Relaxed point defects in Ba7SrTi8O24 (I4mm)

Each is one defect in a periodic cell, named by the atoms that it adds and removes. Nearby atoms may have rearranged, and its site needn't be the most stable one. Unless it was free, the lattice is the bulk crystal's, which may come from another functional.

One interstitial Al atom (AlBa14O48Sr2Ti16, charge +3), loosely relaxed in r2SCAN:
81
Lattice="3.9639 -3.9639 8.1763 -3.9639 3.9639 8.1763 -7.9278 -7.9278 0" pbc="T T T"
Ti -5.995 -5.965 2.032
Ti -1.958 -1.944 2.025
Sr -3.973 -3.954 3.341
O -5.932 -5.922 3.862
O -2.027 -2.018 3.856
Ba -0.013 -0.002 4.015
O -3.985 -5.752 5.948
O -5.756 -3.979 5.948
Al -3.977 -3.975 5.941
O -3.971 -2.195 5.938
O -5.933 -7.911 6
O -7.921 -5.922 5.997
O -2.198 -3.965 5.951
O -0.038 -2.016 5.996
O -2.026 -0.028 5.998
Ti -1.923 -6.023 6.142
Ti 2.001 -2.018 6.136
Ti -6.029 -1.916 6.138
Ti -2.031 2.013 6.137
Ti -6.042 -6.032 6.16
Ti -1.916 -1.906 6.16
O -5.956 -5.944 7.99
O -2.028 -5.921 7.976
O -5.927 -2.019 7.972
O -2.006 -1.993 7.989
O 1.961 -1.979 7.963
O -1.989 1.971 7.964
Ba -3.979 -7.923 8.148
Ba -7.936 -3.969 8.147
Ba -0.024 -3.962 8.145
Ba -3.973 -0.01 8.148
Ba -0.017 -0.005 8.16
Ba -3.979 -3.965 8.566
O -1.98 -7.943 10.048
O -0.015 -5.969 10.038
O -5.973 -0.013 10.046
O -3.986 -9.913 10.091
O -5.982 -7.935 10.134
O -7.94 -5.977 10.132
O -9.915 -3.987 10.096
O 1.965 -3.963 10.094
O -7.937 -1.974 10.051
O -0.012 -1.97 10.128
O -1.971 -0.011 10.136
O -3.967 1.969 10.09
O -3.982 -5.974 10.161
Ti -1.995 -5.935 10.244
O -5.979 -3.977 10.169
O -1.976 -3.975 10.167
O -3.97 -1.97 10.168
Ti -6.008 -5.994 10.308
Ti -9.911 -5.941 10.272
Ti -5.961 -1.981 10.252
Ti 1.955 -1.968 10.273
Ti -1.947 -1.92 10.308
O -6.004 -5.994 12.14
O -1.934 -6.011 12.076
O 1.948 -1.967 12.105
O -6.017 -1.926 12.084
O -1.949 -1.94 12.141
O -1.977 1.96 12.105
Ba -3.944 -7.938 12.195
Ba -3.974 -3.966 12.231
Ba -0.006 -3.997 12.194
Ba -7.951 -3.931 12.198
Ba -4.01 0.009 12.196
Sr -0.015 0.003 12.245
O -5.988 -7.938 14.153
O -7.948 -5.98 14.152
O -3.95 -5.986 14.17
O -1.961 -3.995 14.175
O -5.992 -3.944 14.173
O -4.002 -1.953 14.174
O -0.007 -1.956 14.153
O -1.968 0.002 14.156
Ti -6.014 -6.004 14.299
Ti -1.939 -1.93 14.297
O -5.974 -5.966 16.132
O -1.98 -1.97 16.133
Ba -3.978 -3.97 16.24
Ba -0.01 -0.002 16.325

One interstitial Ni atom (Ba14NiO48Sr2Ti16, charge +2), relaxed in r2SCAN:
81
Lattice="3.9639 -3.9639 8.1763 -3.9639 3.9639 8.1763 -7.9278 -7.9278 0" pbc="T T T"
Ti -5.988 -5.981 2.034
Ti -1.973 -1.962 2.035
Sr -3.978 -3.964 3.439
O -5.933 -5.917 3.863
O -2.018 -2.003 3.864
Ba -0.015 0 4.022
Ni -3.976 -3.961 5.927
O -5.937 -7.908 5.999
O -7.923 -5.923 5.997
O -3.986 -5.823 5.957
O -5.839 -3.971 5.957
O -2.113 -3.952 5.961
O -3.968 -2.098 5.955
O -0.032 -2.003 5.996
O -2.018 -0.016 5.999
Ti -1.954 -5.989 6.138
Ti 1.994 -2.011 6.135
Ti -6.001 -1.94 6.138
Ti -2.022 2.005 6.134
Ti -6.012 -6 6.158
Ti -1.941 -1.929 6.159
O -5.959 -5.943 7.996
O -2.019 -5.92 7.98
O -5.937 -2.003 7.978
O -1.996 -1.979 7.996
O 1.963 -1.975 7.968
O -1.992 1.979 7.968
Ba -3.982 -7.923 8.141
Ba -7.933 -3.967 8.142
Ba -0.02 -3.961 8.142
Ba -3.974 -0.011 8.142
Ba -0.013 -0.001 8.145
Ba -3.979 -3.961 8.505
O -7.939 -1.965 10.049
O -3.984 -9.9 10.091
O -5.98 -7.924 10.13
O -1.983 -7.918 10.054
O -7.94 -5.964 10.124
O -0.01 -5.951 10.053
O -9.917 -3.968 10.093
O 1.966 -3.948 10.095
O -0.009 -1.952 10.125
O -5.966 0.008 10.053
O -1.968 0.009 10.127
O -3.963 1.981 10.09
O -3.979 -5.97 10.162
Ti -1.996 -5.96 10.246
O -5.987 -3.962 10.167
O -1.966 -3.945 10.166
Ti -5.966 -1.985 10.245
O -3.968 -1.948 10.163
Ti -6.008 -5.995 10.294
Ti 1.952 -1.977 10.266
Ti -1.957 -1.949 10.295
Ti -1.989 1.96 10.267
O -6.005 -5.989 12.131
O -1.943 -5.997 12.079
O 1.945 -1.96 12.102
O -6.017 -1.923 12.077
O -1.947 -1.931 12.131
O -1.976 1.962 12.103
Ba -3.952 -7.939 12.197
Ba -3.979 -3.963 12.229
Ba -0.005 -3.993 12.196
Ba -7.951 -3.939 12.195
Ba -4.005 0.005 12.196
Sr -0.016 -0.002 12.251
O -7.947 -5.974 14.15
O -5.987 -7.932 14.154
O -3.955 -5.973 14.169
O -1.967 -3.983 14.171
O -5.988 -3.939 14.172
O -4 -1.953 14.168
O -0.008 -1.953 14.151
O -1.969 0.006 14.154
Ti -6.001 -5.99 14.296
Ti -1.954 -1.943 14.296
O -5.974 -5.958 16.135
O -1.979 -1.966 16.135
Ba -3.975 -3.963 16.246
Ba -0.015 0.002 16.318

One interstitial Ni atom (Ba14NiO48Sr2Ti16, charge +4, atomic moments summing to 1.8 μB), loosely relaxed in r2SCAN:
81
Lattice="3.9639 -3.9639 8.1763 -3.9639 3.9639 8.1763 -7.9278 -7.9278 0" pbc="T T T"
Ti -6.028 -6.01 1.853
Ti -1.961 -2.012 2.033
O -3.95 -5.866 2.11
O -5.732 -5.881 3.929
O -2.172 -5.888 3.931
Ni -3.952 -5.849 3.926
O -1.963 -1.937 3.898
Ba -7.889 -4 4.023
Ba 0.011 -0.038 4.017
Sr -3.946 -3.348 4.089
O -3.955 -5.864 5.748
O -5.882 -7.904 5.973
O -7.87 -5.934 5.978
O -5.893 -3.89 5.996
O -2.023 -3.908 5.968
O 0.022 -1.975 6.018
O -3.967 -1.903 6.036
O -1.948 0.044 6.01
Ti -6.004 -6.014 6.145
Ti -1.906 -5.987 6.149
Ti -5.975 -2.004 6.123
Ti -1.997 1.924 6.134
Ti 1.95 -2.092 6.168
Ti -1.96 -2.008 6.179
O -9.891 -5.956 7.991
O -5.875 -5.949 7.972
O -2.028 -5.934 7.975
O -1.969 -1.974 8.012
O 1.99 -1.997 8
Ba -3.96 -7.966 8.082
Ba -7.917 -4.041 8.127
Ba -3.931 -3.972 8.074
Ba -0.009 -3.978 8.145
O -5.981 -1.976 8.096
Ba -3.959 -0.007 8.1
Ba 0.016 -0.035 8.121
Ti -5.848 -2.032 10.034
O -3.911 -9.895 10.14
O -5.901 -7.928 10.079
O -1.951 -7.875 10.129
O -7.89 -6.018 10.084
O -3.956 -5.925 10.095
O -0.001 -5.909 10.126
O -9.857 -3.913 10.138
O -5.96 -3.91 10.136
O -1.986 -3.919 10.11
O 2.003 -3.908 10.101
O -3.991 -1.969 10.14
O 0.012 -1.934 10.141
O -5.96 0.048 10.126
O -1.981 -0.012 10.074
O -3.939 1.996 10.082
Ti -5.92 -6.081 10.223
Ti -2.002 -5.973 10.226
Ti -1.992 1.843 10.202
Ti -1.941 -2.024 10.25
Ti 1.947 -2.028 10.257
O -5.965 -9.854 12.102
O -5.906 -6.059 12.113
O -1.996 -5.904 12.12
O -1.947 -1.941 12.095
O -1.976 1.861 12.068
Ba -7.921 -4.448 12.199
Ba -3.973 -3.98 12.205
Ba 0.017 -3.925 12.217
Ba -3.988 -0.01 12.199
Sr -0.01 -0.099 12.264
O -5.9 -7.915 14.204
O -7.872 -6.04 14.217
O -3.945 -5.929 14.226
O -5.972 -3.931 14.168
O -1.991 -3.924 14.201
O -3.992 -1.958 14.154
O 0.015 -1.936 14.158
O -1.968 -0.004 14.171
Ti -5.935 -6.065 14.29
Ti -1.964 -2.022 14.314
O -1.989 -1.967 16.166
O -5.891 -5.954 16.265
Ba -3.964 -3.933 16.308
Ba -0.007 -0.042 16.28

One interstitial Ni atom (Ba14NiO48Sr2Ti16, atomic moments summing to 1.9 μB), relaxed in r2SCAN:
81
Lattice="3.9639 -3.9639 8.1763 -3.9639 3.9639 8.1763 -7.9278 -7.9278 0" pbc="T T T"
Ti -5.962 -5.963 2.08
Ni -3.968 -3.962 2.065
Ti -1.964 -1.965 2.081
O -5.911 -5.91 3.922
O -2.019 -2.016 3.923
Ba 0.001 0.001 4.048
Sr -3.962 -3.964 4.559
O -5.945 -7.925 6.009
O -7.927 -5.944 6.006
O -3.973 -5.936 6.032
O -5.936 -3.971 6.034
O -1.993 -3.955 6.036
O -3.956 -1.99 6.032
O -0.003 -1.982 6.006
O -1.984 -0.001 6.009
Ti -1.989 -5.939 6.126
Ti -5.937 -1.991 6.126
Ti 1.992 -1.992 6.13
Ti -1.989 1.99 6.131
Ti -5.968 -5.969 6.172
Ti -1.959 -1.96 6.171
O -5.955 -5.953 8.032
O -1.969 -5.959 7.985
O -5.96 -1.967 7.984
O -1.974 -1.973 8.032
O 1.991 -1.992 7.992
O -1.993 1.993 7.993
Ba -3.951 -7.937 8.107
Ba -7.936 -3.951 8.107
Ba 0.009 -3.977 8.107
Ba -3.978 0.009 8.107
Ba 0.001 0 8.116
Ba -3.964 -3.964 8.177
O -3.959 -9.908 10.11
O -5.961 -7.929 10.105
O -1.984 -7.938 10.065
O -7.932 -5.958 10.101
O -3.952 -5.954 10.118
O 0.009 -5.945 10.061
O -9.909 -3.957 10.114
O -1.975 -3.978 10.122
O 1.981 -3.969 10.115
O -5.957 -3.947 10.121
O -7.94 -1.98 10.062
O -3.98 -1.972 10.119
O 0.002 -1.969 10.101
O -5.95 0.012 10.065
O -1.969 0.003 10.104
O -3.972 1.981 10.111
Ti -9.895 -5.958 10.242
Ti -5.977 -5.981 10.231
Ti -1.988 -5.938 10.242
Ti -5.937 -1.99 10.243
Ti 1.97 -1.97 10.242
Ti -1.947 -1.947 10.231
O -5.993 -5.99 12.078
O -1.919 -6.009 12.089
O 1.956 -1.955 12.085
O -6.011 -1.916 12.09
O -1.937 -1.934 12.078
O -1.958 1.958 12.085
Ba -3.952 -7.934 12.212
Ba -7.934 -3.952 12.212
Ba -3.963 -3.964 12.171
Ba 0.005 -3.975 12.212
Ba -3.975 0.006 12.212
Sr 0.001 0 12.255
O -5.978 -7.935 14.131
O -7.936 -5.976 14.128
O -3.959 -5.97 14.115
O -5.971 -3.957 14.119
O -1.958 -3.969 14.118
O -3.971 -1.957 14.116
O 0.008 -1.95 14.128
O -1.951 0.009 14.131
Ti -5.987 -5.989 14.261
Ti -1.938 -1.941 14.26
Ba -3.962 -3.964 15.867
O -5.954 -5.953 16.118
O -1.975 -1.973 16.117
Ba 0 -0.001 16.3

One interstitial Ni atom (Ba14NiO48Sr2Ti16, charge +1, atomic moments summing to 0.9 μB), relaxed in r2SCAN:
81
Lattice="3.9639 -3.9639 8.1763 -3.9639 3.9639 8.1763 -7.9278 -7.9278 0" pbc="T T T"
Ti -6.187 -6.187 1.526
Ti -1.942 -1.946 2.063
Ni -5.081 -5.085 3.018
O -2.065 -5.865 3.929
O -5.865 -2.064 3.927
O -1.969 -1.966 3.925
Ba -7.923 -7.922 4.037
O -6.027 -6.024 4.222
Sr -3.662 -3.667 4.387
O -3.954 -5.884 6.041
O -5.889 -3.952 6.045
O 0.014 -1.957 6.02
O -3.918 -1.949 6.048
O -1.96 0.016 6.025
Ti -5.933 -9.884 6.137
O -5.919 -7.942 6.08
Ti -1.96 -5.957 6.144
Ti -9.881 -5.936 6.138
O -7.947 -5.918 6.077
Ti -5.894 -5.898 6.096
O -1.949 -3.914 6.053
Ti -5.95 -1.964 6.143
Ti -1.917 -1.921 6.222
O -1.964 -5.93 7.99
O -5.931 -1.961 7.989
O 1.988 -2.002 7.991
O -2.006 1.991 7.991
Ba -7.899 -7.899 8.129
Ba -3.981 -7.884 8.062
O -5.934 -5.933 8.136
Ba -7.883 -3.981 8.063
Ba 0.013 -3.976 8.119
O -1.949 -1.947 8.061
Ba -3.976 0.012 8.12
Ba -3.942 -3.943 8.155
O -3.998 -9.942 10.034
O -1.995 -7.899 9.968
O -9.946 -3.997 10.036
O -7.898 -1.996 9.964
O -5.961 -7.948 10.133
O -7.953 -5.958 10.129
O -3.982 -5.951 10.143
O -0.001 -5.965 10.116
Ti -5.898 -5.903 10.102
O -5.951 -3.979 10.147
O -1.972 -3.957 10.129
O 1.968 -3.984 10.097
O -3.958 -1.971 10.125
O 0 -1.965 10.119
O -5.968 0.001 10.124
O -1.967 0.002 10.122
O -3.988 1.969 10.093
Ti -2.007 -2.008 10.247
Ti 1.891 -1.942 10.235
Ti -1.938 1.892 10.236
Ti -1.89 -5.976 10.255
Ti -5.975 -1.896 10.256
O -5.955 -9.896 12.083
O -9.9 -5.952 12.084
O -1.952 -1.949 12.095
Ba -3.963 -7.937 12.17
O -5.982 -5.98 12.155
Ba -7.936 -3.966 12.171
Ba -3.966 -3.967 12.185
Ba 0.018 -3.947 12.225
Ba -3.947 0.018 12.225
Sr -0.011 -0.013 12.223
O -5.982 -7.931 14.118
O -7.933 -5.981 14.115
Ti -5.977 -5.983 14.056
O -1.987 -3.974 14.147
O -3.977 -1.985 14.143
O -0.013 -1.966 14.134
O -1.971 -0.009 14.14
O -3.958 -5.964 14.157
O -5.966 -3.954 14.162
Ti -1.973 -1.976 14.266
O -6.004 -6.003 16.094
O -2.005 -2.003 16.137
Ba -3.955 -3.957 16.249
Ba -0.1 -0.1 16.175

One interstitial Ni atom (Ba14NiO48Sr2Ti16, charge +3, atomic moments summing to 0.9 μB), loosely relaxed in r2SCAN:
81
Lattice="3.9639 -3.9639 8.1763 -3.9639 3.9639 8.1763 -7.9278 -7.9278 0" pbc="T T T"
Ti -5.991 -5.982 2.034
Ti -1.969 -1.964 2.037
Sr -3.979 -3.966 3.388
O -5.927 -5.914 3.869
O -2.027 -2.007 3.871
Ba -0.014 -0.005 4.01
O -3.981 -5.745 5.94
O -5.827 -3.969 5.948
Ni -3.976 -3.962 5.921
O -3.973 -2.178 5.937
O -5.925 -7.901 5.993
O -7.926 -5.921 5.994
O -2.126 -3.954 5.952
O -0.028 -2.004 5.995
O -2.029 -0.021 5.993
Ti -6.057 -6.016 6.148
Ti -1.906 -6.007 6.133
Ti 2.008 -2.017 6.137
Ti -6.05 -1.92 6.129
Ti -1.896 -1.91 6.147
Ti -2.035 2.014 6.137
O -5.949 -5.94 7.979
O -2.024 -5.918 7.968
O -5.928 -2.005 7.965
O -2.006 -1.982 7.978
O 1.965 -1.974 7.966
O -1.991 1.976 7.965
Ba -3.977 -7.923 8.149
Ba -7.936 -3.97 8.149
Ba -3.977 -0.004 8.15
Ba -0.022 -3.955 8.151
Ba -0.013 -0.001 8.161
Ba -3.976 -3.964 8.535
O -7.937 -1.96 10.046
O -3.983 -9.898 10.098
O -5.978 -7.923 10.132
O -1.975 -7.914 10.055
O -7.941 -5.961 10.125
O -0.013 -5.957 10.051
O -9.914 -3.963 10.098
O 1.964 -3.95 10.098
O -0.01 -1.956 10.126
O -5.975 0.004 10.056
O -1.972 0.006 10.131
O -3.966 1.98 10.096
O -3.981 -5.972 10.175
O -5.987 -3.96 10.176
O -1.966 -3.947 10.175
O -3.969 -1.946 10.176
Ti -6.011 -5.998 10.306
Ti -1.999 -5.956 10.252
Ti -5.966 -1.988 10.254
Ti 1.952 -1.978 10.27
Ti -1.951 -1.948 10.306
Ti -1.988 1.958 10.271
O -6.004 -5.99 12.136
O -1.939 -5.998 12.087
O 1.949 -1.962 12.103
O -6.019 -1.924 12.088
O -1.951 -1.931 12.137
O -1.976 1.962 12.103
Ba -3.955 -7.939 12.188
Ba -3.978 -3.969 12.227
Ba -0.009 -3.991 12.191
Ba -7.95 -3.941 12.193
Ba -4.005 0.014 12.189
Sr -0.013 -0.004 12.241
O -5.989 -7.933 14.156
O -7.947 -5.971 14.153
O -3.961 -5.976 14.171
O -1.961 -3.987 14.169
O -5.994 -3.935 14.171
O -3.994 -1.952 14.17
O -0.008 -1.956 14.152
O -1.967 0.008 14.158
Ti -6.016 -6.002 14.3
Ti -1.938 -1.93 14.301
O -5.973 -5.957 16.135
O -1.984 -1.966 16.135
Ba -3.976 -3.965 16.243
Ba -0.012 -0.002 16.326

One interstitial Cl atom (Ba14ClO48Sr2Ti16, charge -1), loosely relaxed in r2SCAN:
81
Lattice="3.9639 -3.9639 8.1763 -3.9639 3.9639 8.1763 -7.9278 -7.9278 0" pbc="T T T"
O -5.829 -3.916 1.971
O -1.966 -3.908 2.036
Ti -2.016 -2.015 2.047
Ti -5.917 -6.03 2.05
Sr -3.913 -4.325 3.92
O -1.785 -1.89 3.883
O -5.877 -5.943 3.953
Ba -7.868 -7.939 4.064
Ba -7.875 -3.994 4.061
Ba 0 -3.931 4.109
O -4.014 -2.184 4.713
Ti -2.445 -2.041 5.728
O -2.079 -3.856 5.923
Ti -5.624 -2.049 5.851
O -2.056 0.002 5.93
O -5.838 -7.884 6.033
O -7.878 -5.957 6.013
O -3.921 -5.924 6.016
O -5.841 -3.915 5.982
O 0.209 -1.96 5.985
Ti -5.868 -5.997 6.109
Ti -1.953 -5.999 6.06
Ti -1.942 1.909 6.141
Ti 2.01 -2.033 6.166
O -4.03 -1.917 6.868
O -9.838 -5.98 8
O -5.888 -5.915 7.982
O -1.929 -5.897 8.038
O -5.87 -9.889 8.066
Ba -3.882 -7.952 8.121
Ba -7.755 -7.828 8.128
Ba 0.114 -4.05 8.101
Ba -7.848 -3.972 8.093
Cl -1.772 -1.931 8.063
Ba -7.871 -0.048 8.09
Ba -3.955 -4.077 8.184
Ba -11.824 -3.967 8.152
Ba -3.973 0.126 8.243
O -6.006 -1.989 8.308
O -3.858 -9.877 10.135
O -5.86 -7.891 10.11
O -3.917 -5.962 10.085
O -7.832 -5.938 10.119
O 0.073 -5.886 10.108
O -9.816 -3.946 10.137
O 2.04 -3.9 10.103
Ti -5.927 -2.047 10.108
O -3.839 2.031 10.149
Ti -5.939 -9.902 10.231
Ti -1.976 -6.004 10.215
O -5.869 -3.966 10.203
O -1.934 -3.863 10.202
O -7.877 -1.992 10.193
O -3.883 -1.919 10.234
O 0.088 -1.871 10.209
O -1.895 0.031 10.212
Ti -5.913 -5.997 10.285
Ti -1.937 1.923 10.295
Ti -2 -1.97 10.44
O -5.894 -9.85 12.115
O -9.768 -5.975 12.136
O -5.911 -6.003 12.134
O -2.184 -5.891 12.062
Ba 0.038 -3.799 12.093
Ba -7.859 -4.017 12.24
Sr -7.863 -7.912 12.338
Ba -3.962 -3.975 12.264
O -5.91 -1.976 12.26
O -1.916 -1.899 12.259
O -5.903 -7.931 14.206
O -7.816 -5.96 14.194
O -3.949 -5.939 14.217
O -1.872 -3.953 14.186
O -5.898 -3.922 14.244
O -3.896 -1.947 14.241
O 0.054 -1.917 14.193
O -1.869 -0.002 14.237
Ti -5.854 -6.031 14.339
Ti -1.906 -2.02 14.337
O -5.877 -5.962 16.247
O -1.917 -1.985 16.241

One interstitial Cl atom (Ba14ClO48Sr2Ti16, charge +1), loosely relaxed in r2SCAN:
81
Lattice="3.9639 -3.9639 8.1763 -3.9639 3.9639 8.1763 -7.9278 -7.9278 0" pbc="T T T"
Ti -6.223 -6.002 1.551
Ti -1.936 -2.023 2.029
Cl -4.85 -5.742 3.251
O -1.963 -1.925 3.901
Ba -0.001 -0.016 4.02
Sr -3.73 -3.569 4.242
O -6.229 -5.949 4.308
O -4.019 -5.925 6.008
O -2.01 -3.921 5.995
O -0.016 -1.985 6.006
O -3.952 -1.941 6.025
O -1.977 0.017 6.019
O -5.95 -7.987 6.074
Ti -9.855 -5.935 6.144
O -7.979 -5.927 6.107
Ti -1.946 -5.934 6.091
O -5.903 -3.951 6.086
Ti -5.928 -9.87 6.153
Ti -5.882 -5.837 6.204
Ti -5.898 -1.937 6.166
Ti -1.906 -1.93 6.189
O -1.988 -5.911 7.949
Ba -3.989 -7.869 8.02
O -1.954 -1.953 8.032
O 1.952 -1.994 8.005
O -5.893 -1.949 7.994
O -2.012 2.01 8.005
Ba -7.921 -7.901 8.131
O -5.948 -5.923 8.136
Ba -7.901 -3.959 8.123
Ba -0.001 -3.978 8.106
Ba -3.946 0.024 8.117
Ba -3.914 -3.943 8.152
O -2.099 -7.892 9.914
O -7.746 -1.867 9.86
O -4.039 -9.876 10.009
O -9.958 -3.868 10.024
O -5.964 -7.881 10.123
Ti -5.902 -5.995 10.148
O -0.013 -5.977 10.102
O -7.943 -5.914 10.123
O -3.988 -5.914 10.127
O -1.955 -3.916 10.125
O 1.946 -3.912 10.093
O -3.924 -1.94 10.111
O -0.005 -1.914 10.12
O -5.89 0.076 10.138
O -1.966 0.051 10.112
O -3.967 2.041 10.085
Ti -1.929 -6.042 10.21
O -5.924 -3.919 10.159
Ti -1.974 -2.014 10.245
Ti 1.89 -2.018 10.227
Ti -1.958 1.922 10.22
Ti -5.873 -2.003 10.262
O -5.964 -9.876 12.084
O -1.927 -6.035 12.068
O -5.985 -1.925 12.099
O -1.953 -1.944 12.099
O -1.983 1.975 12.078
Ba -3.952 -7.926 12.173
O -5.948 -6.004 12.161
Ba -3.932 -3.986 12.192
Ba 0.009 -3.948 12.215
Ba -3.938 0.022 12.215
Sr -0.004 -0.043 12.235
Ba -7.87 -4.199 12.253
O -5.982 -7.932 14.143
Ti -5.901 -5.998 14.123
O -2.006 -3.989 14.15
O -4.011 -1.981 14.134
O -0.04 -1.971 14.143
O -7.956 -6.032 14.156
O -3.979 -5.98 14.176
O -5.969 -3.975 14.154
O -2 -0.042 14.152
Ti -1.942 -1.94 14.266
O -5.997 -5.963 16.109
Ba -3.952 -3.923 16.226
O -2 -1.988 16.151
Ba -0.072 -0.063 16.2

One interstitial Cl atom (Ba14ClO48Sr2Ti16, atomic moments summing to 0.9 μB), loosely relaxed in r2SCAN:
81
Lattice="3.9639 -3.9639 8.1763 -3.9639 3.9639 8.1763 -7.9278 -7.9278 0" pbc="T T T"
O -3.864 -2.099 1.932
Cl -1.813 0.002 1.926
O -7.788 -5.926 1.952
O -5.822 -4.025 1.95
Ti -5.953 -5.952 2.076
Ti -1.987 -2.325 2.108
O -1.99 -2.17 3.943
O -5.849 -5.958 3.954
Ba -7.879 -3.993 4.016
O -5.848 -2.079 3.954
Ba -7.809 -7.957 4.098
Sr -3.986 -4.066 4.073
Ba -3.965 -0.094 4.112
O -1.95 0.001 5.936
O -5.895 -7.94 6.016
O -3.91 -5.953 5.968
O -7.902 -5.933 5.957
O -5.865 -3.996 5.968
O -1.952 -4.006 6.003
O -3.903 -2.06 6.013
O 0.048 -2.012 5.981
Ti -5.879 -5.979 6.116
Ti -1.961 -6.048 6.1
Ti -5.901 -2.091 6.129
Ti -1.964 -2.101 6.12
Ti -1.962 1.933 6.092
Ti 1.992 -2.026 6.224
O -1.963 1.962 7.946
Ba -7.941 -7.855 7.955
O -1.94 -6.029 7.961
O -5.898 -5.94 7.961
Ba -0.031 -4.108 8.003
O -5.901 -2.064 7.974
O -1.901 -2.005 7.98
Ba -3.889 -7.964 8.128
Ba -11.74 -3.998 8.072
Ba -7.899 -4.013 8.138
O 1.926 -1.928 8.066
Ba -7.901 -0.092 8.123
Ba -3.921 -0.089 8.096
Ba -3.895 -4.017 8.165
O -5.682 -7.836 10.025
O -2.184 0.006 10.042
O -7.868 -6.016 10.09
O -3.878 -5.988 10.139
O -1.987 -4.096 10.128
O -9.864 -4.037 10.121
O -5.892 -4.034 10.117
O -0.042 -2.664 10.069
O -7.825 -2.052 10.115
O -3.914 -2.076 10.128
O -5.883 -0.152 10.085
O -3.948 1.915 10.139
Ti -6.217 -9.581 10.271
Ti -5.976 -5.97 10.269
Ti -1.969 -5.968 10.26
Ti -5.906 -2.117 10.268
Ti -1.85 -1.895 10.261
O 0.016 -0.792 10.346
Ti -2.005 1.917 10.264
O -6.023 -9.776 12.084
O -5.961 -6.009 12.117
O -5.922 -2.023 12.123
O -1.878 -1.956 12.092
O -1.909 1.888 12.108
Ba -7.923 -4.017 12.21
Ba -3.885 -4.01 12.191
Ba -3.897 -0.08 12.24
Sr -7.949 -7.863 12.562
O -5.93 -7.92 14.171
O -7.906 -5.962 14.24
O -3.913 -5.988 14.167
O -5.9 -3.999 14.153
O -1.929 -3.997 14.178
O -3.903 -2.038 14.158
O 0.027 -1.974 14.175
Ti -5.883 -5.998 14.304
O -1.93 -0.005 14.258
Ti -1.942 -2.077 14.355
O -5.873 -5.98 16.16
O -1.934 -2.085 16.188

One interstitial F atom (Ba14FO48Sr2Ti16, charge -1), loosely relaxed in r2SCAN:
81
Lattice="3.9639 -3.9639 8.1763 -3.9639 3.9639 8.1763 -7.9278 -7.9278 0" pbc="T T T"
Ti -5.723 -5.717 2.071
Ti -1.975 -1.992 2.074
F -4.315 -4.299 2.412
O -5.895 -5.893 3.89
O -2.059 -2.059 3.925
Ba -7.903 -7.907 3.988
Sr -3.902 -3.907 4.528
O -5.971 -7.951 5.971
O -7.949 -5.974 5.966
O -3.995 -5.949 6.021
O -5.945 -3.997 6.024
O -0.03 -1.999 5.986
O -1.996 -0.033 5.99
Ti -5.902 -9.893 6.1
Ti -9.896 -5.9 6.102
Ti -5.928 -5.925 6.142
O -1.985 -3.988 6.061
O -3.984 -1.988 6.057
Ti -1.94 -5.919 6.164
Ti -5.92 -1.938 6.159
Ti -1.923 -1.922 6.167
O -5.97 -5.966 7.99
O -1.993 -5.961 7.993
O -5.961 -1.992 7.992
O -1.975 -1.975 8.016
O 1.959 -1.997 7.967
O -1.999 1.959 7.967
Ba -7.922 -7.922 8.14
Ba -4.027 -7.933 8.067
Ba -7.935 -4.025 8.068
Ba 0.012 -3.948 8.137
Ba -3.947 0.012 8.137
Ba -3.958 -3.959 8.211
O -2.417 -7.89 9.961
O -0.029 -5.878 10.004
O -7.9 -2.404 9.958
O -5.885 -0.019 10.01
O -4.042 -9.961 10.124
O -5.999 -7.964 10.118
O -7.971 -5.997 10.113
O -4.037 -5.922 10.137
O -9.964 -4.046 10.126
O -5.929 -4.025 10.142
O -2.019 -4.009 10.128
O 1.954 -3.997 10.129
O -4.016 -2.015 10.126
O -0.05 -1.999 10.116
O -2.005 -0.049 10.116
O -4.012 1.957 10.125
Ti -1.906 -5.98 10.246
Ti -5.975 -1.924 10.246
Ti -5.889 -9.883 10.252
Ti -9.869 -5.893 10.251
Ti -5.912 -5.92 10.261
Ti -1.941 -1.946 10.255
O -6.008 -6.005 12.125
O -1.917 -6.03 12.095
O -1.97 -1.969 12.121
O 1.931 -1.959 12.122
O -6.034 -1.915 12.093
O -1.961 1.93 12.121
Sr -7.898 -7.902 12.217
Ba -3.957 -7.923 12.197
Ba -7.925 -3.956 12.196
Ba -3.954 -3.957 12.182
Ba 0.005 -3.97 12.189
Ba -3.966 0.002 12.19
O -0.019 -1.981 14.14
O -1.979 -0.022 14.146
O -5.995 -7.955 14.169
O -7.954 -5.998 14.164
O -3.989 -5.969 14.159
O -5.967 -3.991 14.161
O -1.996 -4 14.171
O -3.997 -2 14.166
Ti -5.918 -5.914 14.306
Ti -1.923 -1.921 14.279
O -1.968 -1.966 16.133
O -5.929 -5.924 16.166
Ba -3.924 -3.926 16.237
Ba -7.901 -7.903 16.344
